Relaxed surfaces of PdCo2CuTe6 (P-31m)

Miller indices refer to the conventional cell with roughly a = 6.9 Å, c = 5.4 Å. A slab's termination, or an adsorbate's site, needn't be the most stable one. Unless it was free, the lattice is the bulk crystal's, which may come from another functional.

A (0001) slab with C added as an adsorbate (1 C, 8 Co, 4 Cu, 4 Pd and 24 Te atoms), relaxed in RPBE with the first 27 atoms held:
41
Lattice="6.9349 0 0 0 12.0115 0 0 0 25.2895" pbc="T T F"
Cu 6.933 0 6.198
Te 4.543 0 7.281
Te 1.19 2.072 7.273
Te 4.666 3.911 7.299
Te 1.022 6.006 7.295
Te 4.666 8.101 7.299
Te 1.19 9.939 7.273
Co 3.486 2.007 8.612
Co 6.904 4.008 8.613
Pd 3.446 6.006 8.597
Co 6.904 8.003 8.613
Co 3.486 10.005 8.612
Pd 0.004 0 8.811
Te 2.226 3.865 9.897
Te 5.919 6.006 9.891
Te 2.226 8.147 9.897
Te 2.511 0 9.972
Te 5.679 2.167 9.957
Te 5.679 9.844 9.957
Cu 3.349 6.006 11.31
Cu 0.118 0 11.48
Te 4.723 3.839 12.832
Te 0.957 6.006 12.818
Te 4.723 8.173 12.832
Te 4.483 0 12.899
Te 1.241 2.141 12.892
Te 1.241 9.871 12.892
Pd 3.463 6.074 13.928
Co 6.883 8.064 14.138
Co 3.456 9.982 14.125
Co 3.464 1.923 14.163
Pd 6.928 11.997 14.153
Co 6.797 4.052 14.378
C 3.25 2.995 15.513
Te 5.745 6.124 15.525
Te 2.217 8.12 15.507
Te 5.699 9.966 15.485
Te 2.358 11.953 15.462
Te 5.349 2.47 15.894
Te 1.677 4.038 16.399
Cu 3.305 6.014 16.522

A (0001) slab with C added as an adsorbate (1 C, 8 Co, 4 Cu, 4 Pd and 24 Te atoms), relaxed in RPBE with the first 27 atoms held:
41
Lattice="6.9349 0 0 0 12.0115 0 0 0 25.2895" pbc="T T F"
Cu 6.933 0 6.198
Te 4.543 0 7.281
Te 1.19 2.072 7.273
Te 4.666 3.911 7.299
Te 1.022 6.006 7.295
Te 4.666 8.101 7.299
Te 1.19 9.939 7.273
Co 3.486 2.007 8.612
Co 6.904 4.008 8.613
Pd 3.446 6.006 8.597
Co 6.904 8.003 8.613
Co 3.486 10.005 8.612
Pd 0.004 0 8.811
Te 2.226 3.865 9.897
Te 5.919 6.006 9.891
Te 2.226 8.147 9.897
Te 2.511 0 9.972
Te 5.679 2.167 9.957
Te 5.679 9.844 9.957
Cu 3.349 6.006 11.31
Cu 0.118 0 11.48
Te 4.723 3.839 12.832
Te 0.957 6.006 12.818
Te 4.723 8.173 12.832
Te 4.483 0 12.899
Te 1.241 2.141 12.892
Te 1.241 9.871 12.892
Pd 3.503 6.022 13.922
Co 3.467 1.984 14.235
Co 6.885 3.989 14.158
Co 6.901 7.988 14.152
Co 3.54 10.002 14.197
Pd 6.927 11.993 14.204
Te 5.873 5.973 15.52
Te 2.295 7.964 15.491
Te 5.769 9.86 15.504
Te 5.736 2.069 15.589
Te 2.405 11.922 15.639
C 3.515 1.811 16.12
Te 2.126 3.533 16.182
Cu 3.417 5.708 16.468

A (0001) slab with C added as an adsorbate (1 C, 8 Co, 4 Cu, 4 Pd and 24 Te atoms), relaxed in RPBE with the first 27 atoms held:
41
Lattice="6.9349 0 0 0 12.0115 0 0 0 25.2895" pbc="T T F"
Cu 6.933 0 6.198
Te 4.543 0 7.281
Te 1.19 2.072 7.273
Te 4.666 3.911 7.299
Te 1.022 6.006 7.295
Te 4.666 8.101 7.299
Te 1.19 9.939 7.273
Co 3.486 2.007 8.612
Co 6.904 4.008 8.613
Pd 3.446 6.006 8.597
Co 6.904 8.003 8.613
Co 3.486 10.005 8.612
Pd 0.004 0 8.811
Te 2.226 3.865 9.897
Te 5.919 6.006 9.891
Te 2.226 8.147 9.897
Te 2.511 0 9.972
Te 5.679 2.167 9.957
Te 5.679 9.844 9.957
Cu 3.349 6.006 11.31
Cu 0.118 0 11.48
Te 4.723 3.839 12.832
Te 0.957 6.006 12.818
Te 4.723 8.173 12.832
Te 4.483 0 12.899
Te 1.241 2.141 12.892
Te 1.241 9.871 12.892
Co 3.484 1.962 14.14
Pd 3.376 5.932 14.136
Co 3.525 10.021 14.109
Pd 0.022 11.989 14.172
Co 6.886 3.893 14.272
Co 6.928 8.107 14.293
C 6.455 6.902 15.445
Te 5.7 1.959 15.507
Te 5.687 9.996 15.53
Te 2.447 11.969 15.482
Cu 1.151 5.908 15.587
Te 2.381 8.235 15.646
Te 2.183 3.577 15.778
Te 5.231 5.381 16.017

A (0001) slab (8 Co, 4 Cu, 4 Pd and 24 Te atoms), relaxed in RPBE with the first 27 atoms held:
40
Lattice="6.9349 0 0 0 12.0115 0 0 0 25.2895" pbc="T T F"
Cu 6.933 0 6.198
Te 4.543 0 7.281
Te 1.19 2.072 7.273
Te 4.666 3.911 7.299
Te 1.022 6.006 7.295
Te 4.666 8.101 7.299
Te 1.19 9.939 7.273
Co 3.486 2.007 8.612
Co 6.904 4.008 8.613
Pd 3.446 6.006 8.597
Co 6.904 8.003 8.613
Co 3.486 10.005 8.612
Pd 0.004 0 8.811
Te 2.226 3.865 9.897
Te 5.919 6.006 9.891
Te 2.226 8.147 9.897
Te 2.511 0 9.972
Te 5.679 2.167 9.957
Te 5.679 9.844 9.957
Cu 3.349 6.006 11.31
Cu 0.118 0 11.48
Te 4.723 3.839 12.832
Te 0.957 6.006 12.818
Te 4.723 8.173 12.832
Te 4.483 0 12.899
Te 1.241 2.141 12.892
Te 1.241 9.871 12.892
Pd 3.471 6.006 13.977
Pd 0.023 0 14.191
Co 3.5 1.998 14.176
Co 6.917 4 14.177
Co 6.918 8.012 14.176
Co 3.5 10.013 14.175
Te 2.448 0 15.494
Te 5.739 2.095 15.49
Te 2.282 3.935 15.516
Te 5.865 6.006 15.511
Te 2.281 8.077 15.517
Te 5.738 9.917 15.489
Cu 3.474 6.006 16.591

A (0001) slab with CH3 added as an adsorbate (1 C, 8 Co, 4 Cu, 3 H, 4 Pd and 24 Te atoms), relaxed in RPBE with the first 27 atoms held:
44
Lattice="6.9349 0 0 0 12.0115 0 0 0 25.2895" pbc="T T F"
Cu 6.933 0 6.198
Te 4.543 0 7.281
Te 1.19 2.072 7.273
Te 4.666 3.911 7.299
Te 1.022 6.006 7.295
Te 4.666 8.101 7.299
Te 1.19 9.939 7.273
Co 3.486 2.007 8.612
Co 6.904 4.008 8.613
Pd 3.446 6.006 8.597
Co 6.904 8.003 8.613
Co 3.486 10.005 8.612
Pd 0.004 0 8.811
Te 2.226 3.865 9.897
Te 5.919 6.006 9.891
Te 2.226 8.147 9.897
Te 2.511 0 9.972
Te 5.679 2.167 9.957
Te 5.679 9.844 9.957
Cu 3.349 6.006 11.31
Cu 0.118 0 11.48
Te 4.723 3.839 12.832
Te 0.957 6.006 12.818
Te 4.723 8.173 12.832
Te 4.483 0 12.899
Te 1.241 2.141 12.892
Te 1.241 9.871 12.892
Pd 3.466 6.006 14.064
Pd 0.018 0 14.191
Co 3.493 1.998 14.172
Co 6.922 4 14.171
Co 6.922 8.011 14.172
Co 3.494 10.015 14.173
Te 5.863 6.005 15.446
Te 2.446 0 15.491
Te 5.737 2.095 15.481
Te 2.275 3.93 15.466
Te 2.273 8.084 15.463
Te 5.737 9.916 15.481
Cu 3.471 6.011 16.776
C 3.515 6.056 18.734
H 4.031 5.157 19.096
H 2.484 6.079 19.114
H 4.055 6.956 19.056

A (0001) slab with CH3 added as an adsorbate (1 C, 8 Co, 4 Cu, 3 H, 4 Pd and 24 Te atoms), relaxed in RPBE with the first 27 atoms held:
44
Lattice="6.9349 0 0 0 12.0115 0 0 0 25.2895" pbc="T T F"
Cu 6.933 0 6.198
Te 4.543 0 7.281
Te 1.19 2.072 7.273
Te 4.666 3.911 7.299
Te 1.022 6.006 7.295
Te 4.666 8.101 7.299
Te 1.19 9.939 7.273
Co 3.486 2.007 8.612
Co 6.904 4.008 8.613
Pd 3.446 6.006 8.597
Co 6.904 8.003 8.613
Co 3.486 10.005 8.612
Pd 0.004 0 8.811
Te 2.226 3.865 9.897
Te 5.919 6.006 9.891
Te 2.226 8.147 9.897
Te 2.511 0 9.972
Te 5.679 2.167 9.957
Te 5.679 9.844 9.957
Cu 3.349 6.006 11.31
Cu 0.118 0 11.48
Te 4.723 3.839 12.832
Te 0.957 6.006 12.818
Te 4.723 8.173 12.832
Te 4.483 0 12.899
Te 1.241 2.141 12.892
Te 1.241 9.871 12.892
Pd 3.503 6.054 13.896
Co 3.446 1.961 14.227
Co 6.909 3.953 14.237
Co 6.888 8.005 14.161
Co 3.509 9.97 14.152
Pd 0.006 11.986 14.192
Te 5.677 2.057 15.476
Te 5.809 5.98 15.504
Te 2.268 8.009 15.495
Te 5.732 9.888 15.502
Te 2.448 11.922 15.469
Te 2.123 3.675 15.837
Cu 3.373 5.835 16.481
H 1.028 1.788 17.592
C 1.6 2.704 17.752
H 2.547 2.487 18.254
H 1.013 3.434 18.317
